Relaxed structures: Pnma TiSi(001) on F-43m CdSe(110)

6 cells of TiSi(001) on 5 of CdSe(110), with [010] along [1-11]; the film is strained by −2.7% and −4.0% in the plane and +1.5% along its normal. The learned potential PET-MAD placed the film on the substrate, for up to three pairs of terminations. DFT then relaxed up to 6 Å on each side of the interface, with the rest of the substrate held and the rest of the film rigid, and the same atoms of each slab alone.

The strained slab of Pnma TiSi(001) alone (60 Si and 60 Ti atoms), relaxed in r2SCAN+rVV10:
120
Lattice="-8.6421 6.1109 0 -4.3211 -12.2218 0 0 0 25.6" pbc="T T F"
Si -5.01 -10.046 7.103
Si -7.891 -8.009 7.103
Si -10.771 -5.972 7.103
Si -4.29 -2.917 7.103
Si -7.17 -0.88 7.103
Si -10.051 1.157 7.103
Ti -3.824 -5.314 7.226
Ti -6.705 -3.277 7.226
Ti -9.586 -1.24 7.226
Ti -0.223 -0.221 7.226
Ti -3.104 1.816 7.226
Ti -5.985 3.853 7.226
Si -3.282 -7.602 8.104
Si -6.162 -5.564 8.105
Si -9.043 -3.527 8.105
Si -2.562 -0.472 8.104
Si -5.442 1.565 8.105
Si -8.323 3.602 8.104
Ti -5.763 -8.056 8.424
Ti -8.643 -6.019 8.424
Ti -11.524 -3.982 8.424
Ti -2.162 -2.963 8.424
Ti -5.043 -0.927 8.424
Ti -7.923 1.11 8.424
Ti -5.523 -10.772 9.63
Ti -8.403 -8.735 9.63
Ti -11.284 -6.698 9.63
Ti -4.803 -3.643 9.63
Ti -7.683 -1.606 9.63
Ti -10.564 0.431 9.63
Si -4.391 -6.116 9.671
Si -7.271 -4.079 9.671
Si -10.152 -2.042 9.671
Si -0.79 -1.024 9.671
Si -3.671 1.013 9.671
Si -6.551 3.051 9.671
Si -6.19 -8.662 10.838
Si -9.071 -6.625 10.838
Si -11.952 -4.588 10.838
Si -2.59 -3.569 10.838
Si -5.47 -1.532 10.838
Si -8.351 0.505 10.838
Ti -3.723 -8.226 10.863
Ti -6.604 -6.189 10.863
Ti -9.484 -4.153 10.863
Ti -3.003 -1.097 10.863
Ti -5.883 0.94 10.863
Ti -8.764 2.977 10.863
Ti -3.949 -5.494 12.149
Ti -6.829 -3.457 12.15
Ti -9.71 -1.42 12.15
Ti -0.348 -0.401 12.149
Ti -3.228 1.636 12.15
Ti -6.109 3.673 12.15
Si -5.085 -10.156 12.26
Si -7.966 -8.119 12.26
Si -10.847 -6.082 12.26
Si -4.365 -3.026 12.26
Si -7.246 -0.989 12.26
Si -10.127 1.048 12.26
Si -3.285 -7.61 13.343
Si -6.166 -5.573 13.343
Si -9.047 -3.536 13.343
Si -2.565 -0.481 13.343
Si -5.446 1.556 13.343
Si -8.326 3.593 13.343
Ti -5.743 -8.026 13.426
Ti -8.624 -5.989 13.426
Ti -11.505 -3.952 13.426
Ti -2.142 -2.933 13.426
Ti -5.023 -0.896 13.426
Ti -7.904 1.141 13.426
Ti -5.538 -10.794 14.704
Ti -8.419 -8.757 14.704
Ti -11.3 -6.72 14.704
Ti -4.818 -3.664 14.704
Ti -7.699 -1.627 14.704
Ti -10.58 0.41 14.704
Si -4.394 -6.119 14.76
Si -7.274 -4.082 14.76
Si -10.155 -2.045 14.76
Si -0.793 -1.027 14.76
Si -3.674 1.01 14.76
Si -6.554 3.047 14.76
Si -6.202 -8.676 15.881
Ti -3.737 -8.246 15.93
Si -9.083 -6.639 15.881
Ti -6.617 -6.209 15.93
Si -11.964 -4.602 15.881
Ti -9.498 -4.172 15.93
Si -2.602 -3.584 15.881
Si -5.482 -1.547 15.881
Ti -3.016 -1.117 15.93
Si -8.363 0.49 15.881
Ti -5.897 0.92 15.93
Ti -8.778 2.957 15.93
Ti -3.952 -5.495 17.172
Ti -6.832 -3.458 17.172
Ti -9.713 -1.421 17.172
Ti -0.351 -0.403 17.172
Ti -3.232 1.634 17.172
Ti -6.112 3.671 17.172
Si -5.102 -10.173 17.456
Si -7.983 -8.136 17.456
Si -10.864 -6.099 17.456
Si -4.382 -3.044 17.456
Si -7.263 -1.007 17.456
Si -10.143 1.03 17.456
Ti -5.638 -7.877 18.32
Ti -8.519 -5.84 18.32
Ti -11.4 -3.803 18.32
Ti -2.037 -2.785 18.32
Ti -4.918 -0.748 18.32
Ti -7.799 1.289 18.32
Si -3.225 -7.52 18.424
Si -6.106 -5.483 18.424
Si -8.986 -3.446 18.424
Si -2.505 -0.391 18.424
Si -5.386 1.646 18.424
Si -8.266 3.683 18.424
